Relaxed surfaces of AlGeSe (R-3m)

Miller indices refer to the conventional cell with roughly a = 3.9 Å, c = 67.7 Å. A slab's termination, or an adsorbate's site, needn't be the most stable one. Unless it was free, the lattice is the bulk crystal's, which may come from another functional.

A (0001) slab (4 Al, 4 Ge and 4 Se atoms), relaxed in r2SCAN+rVV10 with the first 5 atoms held:
12
Lattice="3.8599 0 0 -1.9299 3.3428 0 0 0 33.2211" pbc="T T F"
Se 1.93 1.114 11.695
Se 0 2.229 15.028
Al 1.93 1.114 16.101
Ge 1.93 1.114 18.546
Ge 0 0 19.428
Se 0 0 6.96
Al 0 2.229 8.048
Al 0 2.229 10.607
Ge 0 0 21.861
Ge 0 2.229 22.743
Al 0 2.229 25.189
Se 1.93 1.114 26.261

A (1 0 -1 28) slab (24 Al, 24 Ge and 24 Se atoms), relaxed in r2SCAN+rVV10 with the first 36 atoms held:
72
Lattice="3.8599 0 0 0 38.5445 0 0 0 30.2097" pbc="T T F"
Se 1.93 24.706 12.849
Se 1.93 38.463 12.861
Ge 1.93 13.479 13.145
Ge 0 17.613 13.139
Ge 1.93 19.033 13.079
Al 0 23.175 13.063
Al 0 36.922 13.088
Al 1.93 7.917 13.221
Ge 0 12.058 13.205
Al 1.93 32.714 13.196
Se 0 6.385 13.435
Se 0 31.173 13.423
Se 0 2.624 14.824
Se 0 27.412 14.812
Ge 0 21.739 15.042
Al 1.93 25.88 15.025
Al 1.93 1.083 15.051
Ge 0 16.184 15.108
Ge 1.93 20.319 15.102
Al 0 10.623 15.184
Ge 1.93 14.764 15.168
Al 0 35.419 15.159
Se 1.93 9.091 15.398
Se 1.93 33.879 15.386
Se 1.93 5.33 16.787
Se 1.93 30.118 16.775
Al 0 3.789 17.014
Ge 1.93 24.445 17.005
Al 0 28.586 16.988
Al 1.93 13.328 17.147
Ge 0 17.47 17.131
Ge 1.93 18.89 17.071
Ge 0 23.024 17.065
Al 1.93 38.125 17.122
Se 0 36.584 17.348
Se 0 11.797 17.361
Se 0 16.709 7.058
Al 1.93 15.332 7.747
Ge 0 11.893 8.573
Se 1.93 19.395 8.957
Se 1.93 33.123 9.002
Ge 1.93 13.342 9.084
Al 0 17.893 9.247
Al 0 31.743 9.725
Ge 0 10.928 10.847
Se 0 22.025 10.893
Se 0 35.842 10.868
Ge 1.93 14.825 11.063
Ge 0 16.294 11.109
Al 1.93 20.525 11.14
Al 1.93 34.338 11.204
Se 1.93 28.419 11.288
Al 0 29.762 11.368
Ge 1.93 9.725 11.567
Ge 0 26.778 18.642
Al 1.93 6.741 18.842
Se 0 8.084 18.921
Al 0 2.165 19.006
Al 0 15.978 19.07
Ge 1.93 20.209 19.101
Ge 0 21.678 19.147
Se 1.93 0.661 19.342
Se 1.93 14.477 19.317
Ge 1.93 25.575 19.363
Al 1.93 4.76 20.484
Al 1.93 18.609 20.963
Ge 0 23.161 21.126
Se 0 3.38 21.208
Se 0 17.108 21.253
Ge 1.93 24.61 21.637
Al 0 21.171 22.463
Se 1.93 19.794 23.152

A (0 1 -1 32) slab (24 Al, 24 Ge and 24 Se atoms), relaxed in r2SCAN+rVV10 with the first 43 atoms held:
72
Lattice="3.8599 0 0 0 42.2333 0 0 0 29.664" pbc="T T F"
Al 0 0.576 11.816
Ge 0 21.727 11.869
Al 1.93 15.24 12.046
Ge 1.93 25.853 12.132
Se 0 40.345 12.092
Al 1.93 4.77 12.185
Se 1.93 12.784 12.334
Ge 0 19.372 12.318
Ge 0 25.385 13.474
Se 1.93 31.974 13.458
Al 1.93 39.987 13.607
Se 0 4.412 13.701
Ge 1.93 18.905 13.661
Al 1.93 29.518 13.747
Al 0 12.418 13.837
Ge 0 23.031 13.923
Se 1.93 37.523 13.883
Al 0 1.948 13.976
Se 0 9.961 14.126
Ge 1.93 16.55 14.11
Se 0 29.152 15.249
Ge 1.93 22.563 15.265
Al 0 37.165 15.399
Se 1.93 1.59 15.492
Ge 0 16.082 15.452
Al 0 26.695 15.538
Al 1.93 9.595 15.629
Ge 1.93 20.208 15.714
Se 0 34.701 15.674
Al 1.93 41.359 15.768
Se 1.93 7.139 15.917
Ge 0 13.728 15.901
Se 1.93 26.329 17.041
Ge 0 19.741 17.057
Ge 1.93 13.26 17.244
Al 1.93 34.343 17.19
Al 1.93 23.873 17.33
Se 0 41.001 17.284
Al 0 6.773 17.42
Ge 0 17.386 17.506
Se 1.93 31.878 17.466
Al 0 38.537 17.559
Ge 1.93 10.906 17.693
Se 0 21.384 7.081
Al 1.93 20.875 8.32
Se 0 4.067 8.57
Se 1.93 18.391 8.805
Ge 0 25.579 8.765
Al 1.93 3.614 9.806
Ge 1.93 24.6 10.017
Al 0 18.06 10.231
Ge 0 27.512 10.342
Se 1.93 1.147 10.417
Ge 1.93 22.198 10.439
Se 0 15.594 10.583
Ge 1.93 28.334 11.54
Ge 1.93 16.791 18.824
Se 0 23.456 18.854
Al 0 32.247 18.975
Se 1.93 38.222 19.049
Ge 0 10.517 19.216
Al 0 21.012 19.153
Al 1.93 35.77 19.377
Ge 1.93 14.278 19.455
Ge 0 12.745 20.621
Se 1.93 20.562 20.672
Al 1.93 18.11 20.856
Se 0 35.599 20.887
Al 0 15.129 20.977
Al 0 33.172 21.376
Se 0 17.306 22.197
Se 1.93 32.484 22.523
